Relaxed surfaces of SiZnAl2N4 (P21)

Miller indices refer to the conventional cell with roughly a = 6.2 Å, b = 5.0 Å, c = 10.6 Å, beta = 90.0°. A slab's termination, or an adsorbate's site, needn't be the most stable one. Unless it was free, the lattice is the bulk crystal's, which may come from another functional.

A (101) slab (16 Al, 32 N, 8 Si and 8 Zn atoms), relaxed in r2SCAN:
64
Lattice="5.0103 0 0 0 12.2245 0 0 0 22.9926" pbc="T T F"
N 0.621 1.487 6.995
N 0.474 10.509 7.026
N 0.624 4.662 7.135
N 0.475 7.576 7.171
Zn 2.387 7.609 7.238
Zn 2.371 10.592 7.182
Al 2.368 1.475 7.256
Al 2.395 4.584 7.299
Al 0.023 3.016 7.819
Al 0.029 12.133 7.775
N 3.126 3.027 7.87
Si 0.023 6.091 7.908
Si 0.03 9.103 7.874
N 3.152 0.007 7.995
N 3.271 6.006 7.987
N 3.292 9.098 8.116
N 0.784 9.138 9.495
N 0.768 0.021 9.587
N 0.627 6.009 9.59
N 0.607 2.999 9.698
Al 2.501 2.99 9.734
Si 2.509 9.162 9.691
Si 2.498 12.161 9.653
Al 2.512 6.118 9.756
N 3.139 1.365 10.444
N 3.002 10.675 10.431
Al 0.027 1.426 10.535
Al 0.015 4.542 10.565
N 3.119 4.54 10.626
Zn 0.02 7.664 10.595
N 2.981 7.74 10.612
Zn 0.029 10.653 10.567
N 0.476 1.383 12.381
Zn 2.525 1.459 12.398
N 0.613 4.583 12.367
Al 2.52 4.581 12.427
Zn 2.535 10.694 12.425
Al 2.532 7.698 12.458
N 0.634 7.759 12.548
N 0.497 10.673 12.562
Al 0.007 3.005 13.236
N 3.113 6.124 13.294
Al 5.006 6.134 13.258
Si 5.004 9.186 13.34
Si 0.004 12.186 13.302
N 3.132 3.114 13.403
N 3.273 9.102 13.406
N 3.289 12.21 13.498
N 0.787 0.026 14.876
N 0.766 3.117 15.006
N 0.647 9.117 14.997
Si 2.535 0.02 15.118
Si 2.528 3.032 15.085
N 0.621 6.096 15.123
Al 2.528 6.107 15.173
Al 2.534 9.215 15.218
Al 4.901 4.539 15.693
Al 4.873 7.648 15.737
N 2.98 1.548 15.822
Zn 4.893 1.515 15.754
Zn 4.876 10.756 15.81
N 3.129 4.461 15.858
N 3.126 7.636 15.997
N 2.979 10.839 15.967

A (001) slab (8 Al, 16 N, 4 Si and 4 Zn atoms), relaxed in r2SCAN with the first 16 atoms held:
32
Lattice="5.0103 0 0 0 6.2288 0 0 0 22.9833" pbc="T T F"
N 2.959 0.865 9.601
Zn 5.01 0.843 9.678
Si 4.997 3.986 9.737
N 3.255 3.969 9.816
Al 2.508 2.43 10.556
N 0.615 2.566 10.556
N 0.617 5.37 10.604
Al 2.509 5.512 10.579
N 3.102 2.397 12.335
Al 5.005 2.428 12.356
N 3.105 5.529 12.392
Al 5.008 5.503 12.371
N 0.6 0.842 13.223
Al 2.503 0.868 13.244
Al 2.5 3.943 13.259
N 0.597 3.974 13.28
N 3.024 2.255 7.013
Zn 4.896 2.36 7.155
N 3.305 5.652 7.181
Si 4.912 5.539 7.448
N 0.819 0.685 7.703
Si 2.575 0.866 7.82
Zn 2.538 3.923 7.801
N 0.52 4.077 8.041
Al 0.039 0.822 15.118
N 3.152 0.987 15.069
N 3.152 3.823 15.08
Al 0.039 3.99 15.141
Si 2.381 2.402 15.562
N 0.768 2.401 15.813
Zn 2.356 5.523 15.85
N 0.478 5.527 15.949

A (102) slab (24 Al, 48 N, 12 Si and 12 Zn atoms), relaxed in r2SCAN:
96
Lattice="5.0103 0 0 0 16.25 0 0 0 26.4585" pbc="T T F"
N 0.49 0.68 6.996
Zn 2.381 0.957 7.071
N 3.167 2.704 7.333
Al 4.901 2.317 7.465
N 0.659 6.125 8.045
N 0.479 14.219 8.136
Al 2.424 6.172 8.227
Zn 2.394 14.3 8.179
Si 0.026 15.888 8.273
N 3.159 7.798 8.426
Al 4.93 7.664 8.522
N 3.287 16.001 8.479
N 0.768 3.24 8.81
Si 2.517 3.181 8.835
N 0.625 11.461 9.107
N 3.14 4.776 9.219
Al 0.02 4.884 9.246
Al 2.405 11.443 9.286
Si 0.02 13.075 9.332
N 3.268 13.026 9.422
N 0.773 0.258 9.776
Si 2.507 0.35 9.94
N 0.619 8.466 10.031
Al 2.516 8.452 10.021
N 2.982 2.03 10.144
Zn 0.019 2.051 10.327
Al 0.006 10.217 10.364
N 3.118 10.195 10.38
N 0.621 13.566 10.944
Zn 2.51 5.496 11.046
N 0.456 5.426 11.057
Al 2.51 13.727 11.053
Zn 0.015 15.475 11.307
N 2.974 15.552 11.286
Al 0.009 7.256 11.408
N 3.127 7.4 11.474
Zn 2.517 2.69 11.995
N 0.601 10.766 12.101
Al 2.501 10.752 12.108
N 0.481 2.723 12.182
Si 0.006 4.403 12.411
Al 0.008 12.523 12.37
N 3.111 12.533 12.412
N 3.281 4.465 12.596
N 0.758 7.931 12.985
Si 2.5 7.868 13.035
Al 2.516 16.117 13.032
N 0.624 16.213 13.11
N 3.129 9.478 13.349
Si 5.005 1.573 13.424
Al 0.011 9.575 13.427
N 3.263 1.51 13.473
N 0.776 4.976 13.863
Si 2.511 5.038 14.048
N 0.606 13.158 14.047
Al 2.513 13.168 14.088
N 2.986 6.718 14.276
N 3.107 14.925 14.358
Al 5.006 14.94 14.35
Zn 0.012 6.751 14.464
N 0.622 2.041 14.985
Al 2.514 2.185 15.051
N 0.469 10.139 15.172
Zn 2.52 10.216 15.152
Zn 0.005 3.945 15.413
N 2.961 4.015 15.401
Al 0.005 11.964 15.405
N 3.126 12.126 15.515
Zn 2.524 7.39 16.132
N 0.613 15.496 16.078
Al 2.511 15.474 16.094
N 0.476 7.411 16.315
Al 0.011 0.99 16.438
N 3.124 0.975 16.427
Si 0.002 9.091 16.519
N 3.278 9.184 16.682
N 0.763 12.665 17.037
Si 2.525 12.616 17.127
Al 2.525 4.557 17.212
N 0.634 4.665 17.24
Al 4.91 14.248 17.172
N 3.13 14.23 17.352
N 3.273 6.201 17.649
Si 0.012 6.261 17.623
Al 2.424 1.777 17.937
N 0.654 1.643 18.032
N 0.782 9.69 17.98
Al 4.929 3.27 18.232
Si 2.531 9.803 18.185
Zn 4.899 11.391 18.279
N 2.984 11.472 18.322
N 3.164 3.316 18.414
Al 2.396 7.125 18.993
N 0.662 6.737 19.125
Zn 4.886 8.484 19.387
N 2.995 8.761 19.463

A (100) slab (16 Al, 32 N, 8 Si and 8 Zn atoms), relaxed in r2SCAN with the first 24 atoms held:
64
Lattice="5.0103 0 0 0 10.6025 0 0 0 26.4759" pbc="T T F"
N 3.12 3 11.51
Al 0.003 2.998 11.647
N 0.597 4.776 11.703
Al 2.5 4.798 11.673
N 3.255 8.24 11.745
Zn 2.507 10.121 11.704
Si 4.997 8.319 11.763
N 0.473 10.012 11.846
N 0.617 7.433 13.135
N 0.454 2.023 13.198
Zn 2.504 2.099 13.221
Al 5.008 5.665 13.244
Si 5.009 0.326 13.274
N 3.105 5.643 13.27
Al 2.509 7.456 13.278
N 3.274 0.24 13.427
N 0.769 10.195 14.644
Al 0.004 2.979 14.793
N 0.6 4.792 14.801
Al 2.503 4.771 14.827
Zn 5.01 8.337 14.849
Si 2.504 10.109 14.797
N 3.122 3.002 14.936
N 2.959 8.413 14.873
N 0.484 2.146 7.012
Zn 2.391 2.024 7.138
N 3.304 0.302 7.166
Si 4.914 0.634 7.337
N 0.799 10.165 8.294
Al 0.013 3.184 8.501
Si 2.548 10.094 8.505
N 0.622 4.911 8.609
N 3.128 3.103 8.679
N 3.018 8.499 8.716
Al 2.38 4.776 8.809
Zn 4.923 8.473 8.764
N 2.96 0.509 9.955
Si 2.483 2.187 10.08
N 0.736 2.276 10.076
Al 0.009 5.734 10.138
Zn 5.002 0.411 10.161
N 3.122 5.751 10.151
Al 2.516 7.537 10.168
N 0.633 7.519 10.345
N 2.991 0.432 16.21
Si 2.511 2.109 16.327
N 0.764 2.198 16.326
Zn 5.007 0.276 16.43
N 3.089 5.651 16.393
Al 4.995 5.671 16.371
Al 2.501 7.446 16.426
N 0.601 7.425 16.589
N 3.127 2.887 17.746
Al 4.911 3.02 17.676
Zn 2.376 10.017 17.82
Al 2.512 4.64 17.977
N 0.6 4.677 17.985
N 3.254 8.226 18.015
Si 0.013 8.357 18.048
N 0.494 9.964 18.057
Al 4.871 5.775 19.274
Al 2.406 7.206 19.284
N 0.628 7.399 19.401
N 3.116 5.567 19.474
